Relaxed surfaces of SrNaVNbO6 (I4122)

Miller indices refer to the conventional cell with roughly a = 7.8 Å, c = 15.7 Å. A slab's termination, or an adsorbate's site, needn't be the most stable one. Unless it was free, the lattice is the bulk crystal's, which may come from another functional.

A (101) slab (16 Na, 16 Nb, 96 O, 16 Sr and 16 V atoms, net moment 16 μB), relaxed in r2SCAN with the first 60 atoms held:
160
Lattice="7.7861 0 0 0 17.4768 0 0 0 28.6071" pbc="T T F"
Na 1.909 0.849 12.237
Sr 5.871 0.851 12.21
O 0 5.222 12.17
O 3.893 5.243 12.181
Sr 1.98 9.589 12.219
Na 5.806 9.585 12.24
O 0 13.986 12.183
O 3.893 13.974 12.177
O 1.957 7.111 12.814
O 5.848 15.855 12.823
V 3.893 6.994 13.047
V 0 15.729 13.045
O 4.129 2.606 13.053
O 7.564 2.591 13.061
Nb 0 7.046 13.073
O 3.657 11.348 13.055
O 0.222 11.351 13.072
Nb 3.893 15.772 13.067
O 5.829 6.88 13.281
O 1.938 15.629 13.28
O 0 0.045 13.932
O 3.893 0.052 13.936
Sr 5.806 4.339 13.944
O 0 8.771 13.926
O 3.893 8.802 13.942
Sr 1.915 13.083 13.939
Na 1.98 4.324 13.961
Na 5.877 13.063 13.957
O 1.886 1.819 14.646
O 5.9 10.56 14.647
V 0 1.65 14.726
V 3.893 10.411 14.737
V 3.893 1.838 14.819
O 0.236 6.124 14.778
O 3.726 6.124 14.778
V 0 10.598 14.83
O 4.124 14.863 14.778
O 7.623 14.863 14.778
O 5.9 1.689 14.909
O 1.886 10.429 14.91
O 3.893 3.446 15.615
O 0 3.478 15.631
Na 1.98 7.925 15.596
Sr 5.806 7.91 15.612
O 0 12.204 15.624
O 3.893 12.197 15.621
Sr 1.915 16.642 15.618
Na 5.877 16.662 15.599
O 5.829 5.368 16.275
O 1.938 14.096 16.277
O 0.222 0.898 16.485
O 3.657 0.9 16.501
Nb 0 5.202 16.484
V 3.893 5.254 16.51
O 4.129 9.643 16.503
O 7.564 9.657 16.495
V 0 13.996 16.511
Nb 3.893 13.953 16.49
O 1.957 5.137 16.742
O 5.848 13.87 16.733
O 0.979 4.603 6.97
O 6.765 13.532 7.01
O 6.014 4.73 7.637
O 1.781 13.491 7.656
O 3.948 1.201 7.948
O 0.102 9.904 7.936
O 7.686 0.967 7.979
V 7.682 5.2 8.037
O 3.826 9.799 7.989
V 0.107 13.997 8.093
V 3.411 14.103 8.205
V 4.423 5.425 8.307
Sr 1.895 2.506 8.405
Sr 5.879 11.263 8.386
Na 5.853 2.352 8.548
O 0.121 6.855 8.493
Na 1.953 11.121 8.615
O 4.069 15.656 8.571
O 7.753 15.6 8.684
O 3.879 6.981 8.77
Nb 7.78 8.78 9.35
V 3.893 8.871 9.347
Nb 3.867 0.072 9.365
V 7.77 0.077 9.359
O 3.571 4.23 9.37
O 5.851 8.772 9.43
O 4.195 12.942 9.367
O 1.942 17.459 9.428
O 0.314 4.318 9.465
O 7.463 13.028 9.466
O 1.969 8.665 9.739
O 5.851 17.42 9.756
O 0.07 1.707 10.471
Sr 2.012 6.241 10.5
O 3.921 10.421 10.53
O 7.763 10.458 10.522
Sr 5.863 14.991 10.501
O 3.838 1.704 10.557
Na 5.8 6.489 10.807
Na 1.851 15.224 10.765
O 5.851 3.582 11.04
O 1.941 12.346 11.048
Nb 3.901 3.468 11.348
O 7.665 7.779 11.257
Nb 3.895 12.16 11.316
O 3.758 16.528 11.279
Nb 0.014 3.409 11.367
Nb 7.784 12.197 11.394
O 0.121 16.525 11.436
O 1.948 3.489 11.464
O 4.042 7.805 11.482
O 5.837 12.216 11.461
Na 5.851 2.63 17.077
Na 1.948 11.46 17.137
Sr 1.986 2.629 17.176
Sr 5.855 11.412 17.191
O 3.768 6.984 17.437
O 0.051 7.084 17.404
O 4.009 15.79 17.406
O 7.7 15.761 17.379
O 5.87 0.472 18.217
O 4.188 4.254 18.167
O 7.479 4.292 18.246
Nb 3.854 8.605 18.223
O 1.982 9.266 18.227
O 3.682 12.97 18.218
O 0.157 13.073 18.195
Nb 0.009 8.754 18.34
Nb 7.772 17.361 18.319
Nb 3.925 17.472 18.299
O 1.939 0.004 18.423
O 5.78 8.91 18.472
Sr 5.817 14.732 19.349
O 3.785 1.75 19.533
O 1.957 3.569 19.539
Sr 2.021 6.071 19.523
O 7.674 10.443 19.585
O 5.751 12.166 19.619
V 4.075 3.581 19.733
V 0.081 12.287 19.734
O 0.139 1.577 19.919
Nb 0.072 3.522 19.915
O 0.325 7.86 19.978
O 3.608 8.092 20.018
O 1.886 11.999 19.981
O 7.455 16.484 19.963
O 4.18 16.664 19.989
Na 1.803 14.79 20.055
O 5.812 3.24 20.187
Nb 3.874 12.347 20.158
Na 5.942 5.975 20.532
Na 2.071 0.75 20.592
Na 5.757 9.804 20.638
Sr 5.81 0.821 20.75
O 3.826 4.855 20.813
Sr 1.9 9.659 20.865
O 7.653 13.466 20.878
O 3.895 13.92 21.003
O 0.122 4.855 21.139
O 3.926 10.831 21.253

A (110) slab (16 Na, 16 Nb, 96 O, 16 Sr and 16 V atoms, net moment 16 μB), relaxed in r2SCAN with the first 64 atoms held:
160
Lattice="10.9857 0 0 0 15.6645 0 0 0 26.3315" pbc="T T F"
Na 2.794 3.898 11.811
Na 8.282 11.729 11.811
Na 2.842 0.019 11.863
Na 8.195 0.019 11.898
O 5.518 0.05 11.881
V 5.518 1.841 11.881
Nb 0.026 1.996 11.881
O 0.026 3.933 11.881
O 5.518 3.88 11.881
Nb 5.518 5.804 11.881
V 0.026 5.886 11.881
O 5.518 7.839 11.881
O 0.026 7.903 11.881
Na 2.702 7.851 11.904
Na 8.335 7.851 11.858
V 0.026 9.698 11.881
Nb 5.518 9.821 11.881
O 0.026 11.691 11.881
O 5.518 11.77 11.881
Nb 0.026 13.65 11.881
V 5.518 13.715 11.881
O 0.026 15.656 11.881
Na 8.242 3.898 11.951
Na 2.755 11.729 11.951
O 1.545 1.95 13.118
O 6.959 1.957 13.107
O 3.984 5.874 13.088
O 9.526 5.874 13.136
O 7.033 9.798 13.114
O 4.036 13.706 13.139
O 9.481 13.706 13.091
O 1.552 9.792 13.193
O 4.329 1.946 13.391
O 9.802 1.956 13.43
O 1.214 5.888 13.431
O 6.722 5.861 13.446
O 4.289 9.802 13.43
O 9.821 9.793 13.41
O 1.232 13.684 13.441
O 6.712 13.729 13.429
Sr 5.535 0.009 14.579
O 8.278 0.058 14.627
Nb 2.785 1.927 14.627
V 8.278 2.05 14.627
O 8.278 3.845 14.627
O 2.785 3.909 14.627
Sr 5.586 3.904 14.62
Sr 10.969 3.904 14.635
Nb 2.785 5.944 14.627
V 8.278 5.862 14.627
Sr 0.046 7.845 14.572
O 8.278 7.816 14.627
O 2.785 7.868 14.627
Nb 8.278 9.752 14.627
V 2.785 9.907 14.627
Sr 0.087 11.74 14.624
O 2.785 11.698 14.627
Sr 5.483 11.74 14.631
O 8.278 11.757 14.627
V 2.785 13.698 14.627
Nb 8.278 13.763 14.627
O 2.785 15.643 14.627
Sr 0.035 0.009 14.676
Sr 5.524 7.845 14.682
O 7.238 9.824 7.774
O 9.863 1.958 8.04
O 4.283 9.821 7.987
O 1.211 13.723 8.02
O 4.107 1.95 8.092
O 1.479 5.869 8.118
O 6.731 5.89 8.05
O 9.875 9.77 8.123
O 7.062 13.659 8.05
Sr 5.66 7.972 8.781
O 8.268 3.912 8.936
V 8.394 9.89 8.949
O 2.65 11.714 8.95
Sr 5.736 11.652 8.879
Sr 0.052 15.659 8.911
Sr 0.162 3.924 8.991
Sr 5.426 3.916 9.001
Sr 10.976 11.693 9.132
Sr 5.523 15.643 9.134
O 8.273 0.01 9.162
Nb 8.416 1.943 9.217
Nb 8.153 5.916 9.247
Sr 0.035 7.848 9.248
O 2.802 7.825 9.175
O 8.368 7.826 9.204
Nb 2.916 9.753 9.226
Nb 2.637 13.71 9.217
O 2.772 15.647 9.202
V 2.961 2.011 9.344
O 8.37 11.692 9.324
V 8.13 13.681 9.345
O 2.792 3.922 9.355
V 2.619 5.844 9.369
O 4.503 13.586 9.871
O 6.568 2.005 10.024
O 9.989 5.777 10.039
O 1.08 1.929 10.145
O 4.494 5.917 10.133
O 9.968 13.742 10.141
O 1.163 9.796 10.198
O 6.646 9.755 10.315
O 3.914 1.922 10.799
O 9.306 2.018 10.817
O 7.245 5.808 10.838
O 1.621 5.921 10.817
O 9.599 9.775 10.804
O 3.852 9.874 10.791
O 1.74 13.633 10.829
O 7.12 13.755 10.781
O 1.153 2.008 15.729
O 9.901 13.69 15.738
O 6.637 1.967 15.801
O 4.48 5.86 15.787
O 9.883 5.886 15.786
O 1.206 9.736 15.793
O 6.592 9.776 15.807
O 4.398 13.686 15.834
O 9.331 1.965 16.053
O 3.953 1.954 16.243
O 1.734 5.9 16.294
O 9.339 9.763 16.291
O 1.619 13.72 16.26
O 7.14 13.766 16.3
O 7.016 6.038 16.413
O 4.07 9.674 16.497
Na 2.63 3.785 17.227
V 5.513 5.632 17.206
V 5.603 10.047 17.237
O 0.008 0.103 17.292
O 0.023 11.711 17.342
Na 8.54 11.971 17.268
V 10.918 13.728 17.282
Na 8.561 0.044 17.367
V 0.402 1.835 17.407
Nb 5.773 1.933 17.414
O 0.092 3.896 17.406
Nb 10.753 5.809 17.412
Nb 0.314 9.799 17.412
Nb 5.316 13.737 17.421
Na 2.707 15.597 17.389
O 5.45 0.016 17.592
O 5.323 3.917 17.569
O 0.025 7.817 17.553
Na 8.251 7.763 17.577
Na 2.859 7.911 17.609
O 5.835 11.755 17.554
Na 2.535 11.91 17.733
Na 8.654 3.621 17.766
O 4.932 6.626 18.336
O 1.708 1.936 18.394
O 6.181 9.082 18.392
O 7.182 2.013 18.493
O 9.357 5.79 18.513
O 1.687 9.826 18.542
O 9.76 13.762 18.456
O 3.972 13.53 18.561

A (100) slab (16 Na, 16 Nb, 96 O, 16 Sr and 16 V atoms, net moment 16 μB), relaxed in r2SCAN with the first 73 atoms held:
160
Lattice="7.7861 0 0 0 15.6645 0 0 0 29.2885" pbc="T T F"
O 0.236 5.874 11.641
O 3.726 5.874 11.641
O 4.129 9.793 11.627
O 7.564 9.802 11.613
O 0.164 13.706 11.641
O 3.662 13.706 11.641
Na 1.909 0.019 11.703
Sr 5.871 0.009 11.677
O 7.564 1.946 11.668
O 4.129 1.956 11.655
Na 1.98 3.898 11.706
Sr 5.806 3.904 11.685
O 5.829 5.861 13.318
O 5.848 13.729 13.323
O 1.886 1.957 13.431
O 1.944 9.798 13.383
O 0 0.05 13.578
O 3.893 0.058 13.578
V 0 1.841 13.578
V 3.893 2.05 13.578
O 3.893 3.845 13.578
O 0 3.88 13.578
Nb 0 5.804 13.578
V 3.893 5.862 13.578
O 0 7.839 13.578
O 3.893 7.816 13.578
Nb 0 9.821 13.578
Nb 3.893 9.752 13.578
O 0 11.77 13.578
O 3.893 11.757 13.578
V 0 13.715 13.578
Nb 3.893 13.763 13.578
O 5.9 1.957 13.725
O 1.957 5.861 13.839
O 5.843 9.798 13.773
O 1.938 13.729 13.833
Na 5.806 3.898 15.45
Sr 1.915 0.009 15.479
Na 5.877 0.019 15.454
O 0.222 1.946 15.488
O 3.657 1.956 15.502
Sr 1.98 3.904 15.471
O 4.06 5.874 15.516
O 7.55 5.874 15.516
O 0.222 9.802 15.543
O 3.657 9.793 15.53
O 4.124 13.706 15.516
O 7.623 13.706 15.516
Sr 1.98 7.845 15.56
Na 5.806 7.851 15.581
Sr 1.915 11.74 15.552
Na 5.877 11.729 15.578
O 1.957 5.888 17.193
O 1.938 13.684 17.198
O 5.843 1.95 17.258
O 5.9 9.792 17.306
Nb 0 1.927 17.453
Nb 3.893 1.996 17.453
O 0 3.909 17.453
O 3.893 3.933 17.453
Nb 0 5.944 17.453
V 3.893 5.886 17.453
O 0 7.868 17.453
O 3.893 7.903 17.453
V 3.893 9.698 17.453
V 0 9.907 17.453
O 0 11.698 17.453
O 3.893 11.691 17.453
V 0 13.698 17.453
Nb 3.893 13.65 17.453
O 0 15.643 17.453
O 3.893 15.656 17.453
O 1.886 9.792 17.6
O 0.1 5.875 7.719
O 3.846 13.563 7.719
O 0.393 1.957 7.771
O 3.502 2.019 7.768
Sr 1.95 4.014 7.848
Sr 1.952 0.019 7.895
O 3.904 5.95 7.937
Sr 1.913 7.869 7.946
O 0.331 9.822 7.922
O 3.607 9.785 7.947
O 7.745 13.559 7.938
Na 5.706 4.184 8.049
Sr 1.898 11.778 7.971
Na 5.8 11.899 8.049
Na 5.907 15.37 8.029
Na 5.674 7.832 8.131
O 5.842 2.219 9.461
O 5.918 9.998 9.481
Nb 0.005 1.947 9.629
Nb 3.864 2.01 9.641
Nb 7.778 5.952 9.622
O 1.95 6.126 9.635
V 7.607 9.916 9.605
Nb 3.887 13.657 9.626
O 1.936 13.864 9.597
O 4.124 15.651 9.587
O 0.23 3.922 9.709
O 3.662 3.947 9.735
V 3.836 5.914 9.722
O 7.604 7.911 9.673
V 3.648 9.707 9.709
V 0.018 13.718 9.711
O 7.574 15.641 9.656
O 4.044 7.939 9.775
O 0.191 11.646 9.812
O 3.72 11.664 9.78
O 5.844 5.754 9.868
O 5.832 13.523 9.875
O 1.951 1.651 9.964
O 1.988 9.577 9.985
Sr 5.807 7.808 11.647
Na 1.954 7.695 11.689
Na 1.879 11.844 11.672
Sr 5.851 11.751 11.657
O 1.949 1.955 17.731
O 5.879 5.878 17.842
O 5.8 13.7 17.828
Na 2.005 7.84 19.205
Na 1.881 11.737 19.165
O 7.53 1.951 19.428
Na 1.96 3.938 19.445
O 3.693 5.861 19.431
Sr 5.837 7.82 19.444
Sr 5.865 11.762 19.412
O 0.234 13.626 19.4
Sr 5.798 0.023 19.539
Na 1.835 0.085 19.456
O 4.151 1.917 19.47
Sr 5.805 3.935 19.53
O 0.335 5.977 19.492
O 7.648 9.785 19.513
O 4.045 9.865 19.491
O 3.586 13.643 19.498
O 5.962 13.68 21.133
V 7.756 13.814 21.104
V 3.882 5.854 21.18
O 5.856 5.852 21.22
O 0.059 15.518 21.232
O 1.921 1.874 21.279
V 3.663 2.049 21.262
V 7.715 2.038 21.261
O 0.044 3.907 21.312
Nb 0.164 5.895 21.336
O 3.909 7.852 21.319
Nb 3.889 9.749 21.329
Nb 0.02 9.882 21.346
O 3.912 3.777 21.352
O 7.772 11.76 21.414
Nb 3.674 13.723 21.353
O 3.949 15.616 21.463
O 6.079 1.878 21.62
O 7.783 7.834 21.55
O 3.999 11.779 21.588
O 2 5.842 21.739
O 1.967 9.824 21.654
O 5.855 9.775 21.678
O 1.875 13.66 21.692

A (001) slab (8 Na, 8 Nb, 48 O, 8 Sr and 8 V atoms, net moment 8 μB), relaxed in r2SCAN with the first 40 atoms held:
80
Lattice="7.7499 0 0 0 7.7861 0 0 0 29.1932" pbc="T T F"
O 3.875 0 11.583
Sr 1.974 1.915 11.624
Na 5.75 1.909 11.614
O 0 3.893 11.641
O 3.875 3.893 11.575
Na 1.999 5.877 11.614
Sr 5.776 5.871 11.624
O 0 0 11.654
Nb 3.875 3.893 13.534
V 0 0 13.599
V 3.875 0 13.583
O 5.812 0.164 13.591
O 0.255 1.938 13.613
O 3.62 1.938 13.568
O 5.812 3.662 13.591
Nb 0 3.893 13.647
O 1.937 4.124 13.591
O 4.13 5.848 13.568
O 7.495 5.848 13.613
O 1.937 7.623 13.591
O 3.875 0 15.527
O 3.875 3.893 15.54
O 0 0 15.599
Sr 1.901 1.915 15.558
Na 5.874 1.909 15.568
O 0 3.893 15.606
Na 1.876 5.877 15.568
Sr 5.849 5.871 15.558
V 0 0 17.39
Nb 3.875 0 17.476
O 1.91 0.222 17.495
O 4.07 1.944 17.499
O 7.603 1.886 17.506
O 1.923 3.657 17.505
Nb 3.875 3.893 17.545
O 5.826 4.129 17.505
O 3.68 5.843 17.499
O 0.147 5.9 17.506
O 5.84 7.564 17.495
V 0 3.893 17.599
O 0 0 7.723
O 0 3.893 7.681
Sr 2.06 1.88 7.819
O 3.875 3.893 7.785
Sr 5.69 5.906 7.819
O 3.875 0 7.879
Na 5.757 1.869 8.076
Na 1.993 5.917 8.076
V 3.875 3.893 9.532
Nb 0 0 9.631
O 1.972 3.639 9.637
Nb 0 3.893 9.555
O 5.778 4.147 9.637
V 3.875 0 9.702
O 1.951 0.256 9.691
O 4.028 2.019 9.671
O 7.534 1.955 9.689
O 0.216 5.831 9.689
O 3.722 5.767 9.671
O 5.799 7.53 9.691
O 0 3.893 19.446
O 3.875 0 19.534
Sr 1.875 2.01 19.531
Na 5.876 2.073 19.53
O 3.875 3.893 19.479
Na 1.874 5.713 19.53
Sr 5.875 5.776 19.531
O 0 0 19.563
V 0 3.893 21.308
V 3.875 3.893 21.331
Nb 0 0 21.395
Nb 3.875 0 21.412
O 3.842 1.925 21.421
O 2.01 3.894 21.404
O 5.74 3.892 21.404
O 3.908 5.862 21.421
O 0.032 1.983 21.452
O 7.718 5.804 21.452
O 1.927 0 21.774
O 5.823 0 21.774

A (102) slab (16 Na, 16 Nb, 96 O, 16 Sr and 16 V atoms, net moment 16 μB), relaxed in r2SCAN with the first 64 atoms held:
160
Lattice="7.7861 0 0 0 22.0368 0 0 0 26.4737" pbc="T T F"
O 1.957 7.094 11.684
O 1.944 12.553 11.727
O 1.938 18.083 11.663
V 0 1.309 11.777
O 1.886 1.494 11.754
Nb 3.893 12.383 11.833
Na 1.909 15.195 11.802
Sr 5.871 15.184 11.827
Nb 3.893 17.879 11.82
Sr 1.915 20.706 11.84
Na 5.877 20.731 11.829
V 3.893 1.457 11.924
Na 1.98 4.087 11.893
Sr 5.806 4.107 11.882
V 3.893 6.909 11.868
Nb 0 6.951 11.909
Sr 1.98 9.633 11.9
Na 5.806 9.622 11.919
Nb 0 12.432 11.881
V 0 17.914 11.854
O 5.9 1.288 11.963
O 5.843 12.279 12.004
O 5.848 17.724 12.025
O 5.829 6.728 12.054
O 0.222 0.04 13.209
O 3.657 0.037 13.225
O 3.893 2.733 13.187
O 0 2.758 13.212
O 0.236 5.538 13.237
O 3.726 5.538 13.237
O 3.657 11.039 13.248
O 3.893 13.808 13.243
O 0.164 16.557 13.237
O 3.662 16.557 13.237
O 0 19.296 13.222
O 3.893 19.305 13.231
O 0 8.318 13.262
O 3.893 8.344 13.287
O 0.222 11.036 13.265
O 0 13.817 13.252
O 5.829 4.349 14.419
O 5.848 15.389 14.449
V 3.893 9.619 14.549
O 5.9 9.789 14.511
O 5.843 20.835 14.47
Sr 1.98 1.443 14.574
Na 5.806 1.454 14.555
Nb 0 4.126 14.565
V 3.893 4.167 14.606
Na 1.98 6.989 14.58
Sr 5.806 6.97 14.591
Sr 1.915 12.407 14.634
Na 5.877 12.382 14.645
V 0 15.2 14.62
Sr 5.871 17.929 14.646
Nb 0 20.681 14.592
Nb 3.893 20.73 14.641
O 1.886 9.582 14.719
V 0 9.768 14.696
Nb 3.893 15.234 14.654
Na 1.909 17.918 14.671
O 1.944 20.561 14.747
O 1.957 3.983 14.79
O 1.938 15.031 14.811
Na 6.115 6.502 7.509
O 0.204 5.257 7.605
O 4.374 14.526 7.795
O 3.846 0.274 7.878
O 3.857 5.762 7.9
O 7.683 8.197 7.852
O 3.635 10.839 7.888
O 3.8 19.221 7.883
O 0.045 2.314 8.009
O 7.61 13.659 7.968
Sr 5.529 12.366 8.575
Nb 0.084 3.935 8.822
O 6.037 20.757 8.799
O 5.781 3.901 8.921
Sr 1.756 6.828 8.892
O 5.808 9.977 8.92
Na 1.865 11.98 8.911
O 1.865 15.454 8.937
Nb 3.862 20.813 8.857
V 0.17 14.878 9.039
O 6.939 16.195 9.025
Sr 2.069 18.065 9.02
Na 5.609 18.127 8.982
O 2.092 3.868 9.11
Nb 3.937 4.419 9.109
Nb 7.628 9.468 9.121
O 1.703 20.562 9.053
Sr 5.832 1.346 9.163
Na 2.068 1.47 9.216
V 3.843 9.744 9.18
V 3.673 15.052 9.179
O 1.811 9.568 9.265
V 7.694 20.554 9.396
O 7.751 11.439 10.192
O 7.623 18.927 10.156
O 3.963 8.272 10.349
O 3.988 16.469 10.306
O 0.051 5.561 10.431
O 4.213 13.761 10.353
O 4.064 2.559 10.494
O 3.854 11.019 10.518
O 3.999 19.207 10.476
O 7.624 2.627 10.608
O 3.902 5.416 10.629
O 7.748 14.197 10.63
O 3.889 21.859 10.576
O 7.72 21.882 10.573
O 7.485 8.524 10.683
O 7.604 8.379 15.843
O 4.165 13.662 15.825
O 4.108 2.727 15.894
O 3.924 5.548 15.853
O 7.597 13.813 15.913
O 0.025 5.555 16.023
O 4.091 8.345 15.977
O 7.783 11.077 15.987
O 0.097 16.612 15.997
O 4.159 19.276 15.99
O 7.783 21.999 15.966
O 7.731 2.625 16.053
O 3.853 10.969 16.138
O 3.929 16.567 16.172
O 3.799 21.995 16.167
O 7.415 19.269 16.265
Na 1.882 9.579 17.017
V 3.867 1.535 17.103
Sr 5.889 9.68 17.139
O 1.941 12.578 17.215
V 0.16 17.82 17.219
Nb 3.912 6.63 17.34
Nb 3.945 12.602 17.316
V 7.669 12.702 17.281
V 3.684 18.088 17.316
O 2.067 7.159 17.369
Na 1.741 21.122 17.367
Sr 1.571 4.247 17.64
Nb 0.04 7.13 17.648
O 5.865 12.151 17.613
Sr 1.875 15.098 17.558
Nb 7.477 1.498 17.701
O 2.251 1.631 17.656
O 5.751 7.144 17.655
O 1.899 17.909 17.653
Sr 5.873 20.684 17.688
O 5.532 1.197 17.812
O 0.06 8.763 18.445
O 0.017 13.808 18.548
O 3.882 14.023 18.513
O 7.064 17.309 18.497
O 3.812 5.272 18.553
O 4.548 18.727 18.575
O 0.022 21.925 18.559
Na 5.913 15.152 18.705
O 7.664 2.85 18.857
O 0.158 5.824 18.894
Na 6.058 4.634 19.094
